Relaxed surfaces of Hf7N8 (Fm-3m)

Miller indices refer to the conventional cell with roughly a = 9.0 Å. A slab's termination, or an adsorbate's site, needn't be the most stable one. Unless it was free, the lattice is the bulk crystal's, which may come from another functional.

A (100) slab (14 Hf and 16 N atoms), relaxed in r2SCAN with the first 15 atoms held:
30
Lattice="6.3655 0 0 0 6.3655 0 0 0 21.8296" pbc="T T F"
Hf 3.183 0 9.829
N 1.647 1.647 9.829
N 4.719 1.647 9.829
Hf 0 3.183 9.829
Hf 3.183 3.183 9.829
N 1.647 4.719 9.829
N 4.719 4.719 9.829
N 3.183 3.183 12.001
N 3.183 0 12.079
Hf 1.591 1.591 12.079
Hf 4.774 1.591 12.079
N 0 3.183 12.079
Hf 1.591 4.774 12.079
Hf 4.774 4.774 12.079
N 0 0 12.157
N 0 0 7.412
N 3.183 0 7.551
N 0 3.183 7.551
N 3.183 3.183 7.564
Hf 1.559 1.559 7.732
Hf 4.806 1.559 7.732
Hf 1.559 4.806 7.732
Hf 4.806 4.806 7.732
Hf 3.183 0 14.21
Hf 0 3.183 14.21
Hf 0 0 14.305
N 1.503 1.503 14.257
N 4.862 1.503 14.257
N 1.503 4.862 14.257
N 4.862 4.862 14.257

A (100) slab (14 Hf and 16 N atoms), relaxed in r2SCAN with the first 15 atoms held:
30
Lattice="6.3655 0 0 0 6.3655 0 0 0 21.8296" pbc="T T F"
N 0 0 6.162
N 3.183 0 6.301
N 0 3.183 6.301
N 3.183 3.183 6.314
Hf 1.559 1.559 6.482
Hf 4.806 1.559 6.482
Hf 1.559 4.806 6.482
Hf 4.806 4.806 6.482
Hf 3.183 0 8.579
N 1.647 1.647 8.579
N 4.719 1.647 8.579
Hf 0 3.183 8.579
Hf 3.183 3.183 8.579
N 1.647 4.719 8.579
N 4.719 4.719 8.579
N 3.183 3.183 10.737
Hf 1.607 1.607 10.809
Hf 4.758 1.607 10.809
Hf 1.607 4.758 10.809
Hf 4.758 4.758 10.809
N 0 0 10.947
N 3.183 0 10.922
N 0 3.183 10.922
Hf 0 0 13.046
Hf 3.183 0 13.003
N 1.506 1.506 13.013
N 4.86 1.506 13.013
Hf 0 3.183 13.003
N 1.506 4.86 13.013
N 4.86 4.86 13.013

A (100) slab (14 Hf and 16 N atoms), relaxed in r2SCAN with the first 15 atoms held:
30
Lattice="6.3655 0 0 0 6.3655 0 0 0 21.8296" pbc="T T F"
Hf 0 0 6.275
N 1.503 1.503 6.323
N 4.862 1.503 6.323
N 1.503 4.862 6.323
N 4.862 4.862 6.323
Hf 3.183 0 6.37
Hf 0 3.183 6.37
N 0 0 8.423
N 3.183 0 8.501
Hf 1.591 1.591 8.501
Hf 4.774 1.591 8.501
N 0 3.183 8.501
Hf 1.591 4.774 8.501
Hf 4.774 4.774 8.501
N 3.183 3.183 8.579
Hf 3.183 0 10.714
Hf 0 3.183 10.714
Hf 3.183 3.183 10.723
N 1.627 1.627 10.806
N 4.738 1.627 10.806
N 1.627 4.738 10.806
N 4.738 4.738 10.806
Hf 1.56 1.56 12.868
Hf 4.806 1.56 12.868
Hf 1.56 4.806 12.868
Hf 4.806 4.806 12.868
N 3.183 0 13.025
N 0 3.183 13.025
N 3.183 3.183 13.011
N 0 0 13.195

A (100) slab with H added as an adsorbate (1 H, 14 Hf and 16 N atoms), relaxed in r2SCAN with the first 15 atoms held:
31
Lattice="6.3655 0 0 0 6.3655 0 0 0 21.8296" pbc="T T F"
N 0 0 6.162
N 3.183 0 6.301
N 0 3.183 6.301
N 3.183 3.183 6.314
Hf 1.559 1.559 6.482
Hf 4.806 1.559 6.482
Hf 1.559 4.806 6.482
Hf 4.806 4.806 6.482
Hf 3.183 0 8.579
N 1.647 1.647 8.579
N 4.719 1.647 8.579
Hf 0 3.183 8.579
Hf 3.183 3.183 8.579
N 1.647 4.719 8.579
N 4.719 4.719 8.579
N 3.183 3.183 10.723
Hf 1.578 1.613 10.847
Hf 4.788 1.613 10.845
Hf 1.578 4.753 10.848
Hf 4.788 4.753 10.846
N 3.183 0 10.938
N 0.001 3.183 10.9
N 0 0.001 10.953
Hf 3.181 0 13.024
N 1.511 1.492 12.996
N 4.859 1.494 12.997
N 1.512 4.875 12.994
N 4.857 4.874 12.995
Hf 0 6.364 13.095
Hf 6.36 3.181 13.268
H 0.002 3.197 15.143

A (100) slab with H added as an adsorbate (1 H, 14 Hf and 16 N atoms), relaxed in r2SCAN with the first 15 atoms held:
31
Lattice="6.3655 0 0 0 6.3655 0 0 0 21.8296" pbc="T T F"
Hf 0 0 6.275
N 1.503 1.503 6.323
N 4.862 1.503 6.323
N 1.503 4.862 6.323
N 4.862 4.862 6.323
Hf 3.183 0 6.37
Hf 0 3.183 6.37
N 0 0 8.423
N 3.183 0 8.501
Hf 1.591 1.591 8.501
Hf 4.774 1.591 8.501
N 0 3.183 8.501
Hf 1.591 4.774 8.501
Hf 4.774 4.774 8.501
N 3.183 3.183 8.579
Hf 0.023 3.227 10.726
Hf 3.138 6.342 10.726
N 1.627 1.639 10.822
N 4.726 1.64 10.797
Hf 3.161 3.204 10.756
N 1.647 4.719 10.796
N 4.727 4.738 10.822
Hf 1.557 1.559 12.895
Hf 4.807 1.558 12.854
Hf 4.806 4.808 12.895
N 3.185 0.009 12.999
N 3.217 3.149 12.968
N 6.356 3.18 12.999
Hf 1.554 4.812 13.135
N 6.357 0.008 13.18
H 1.769 4.597 15.001
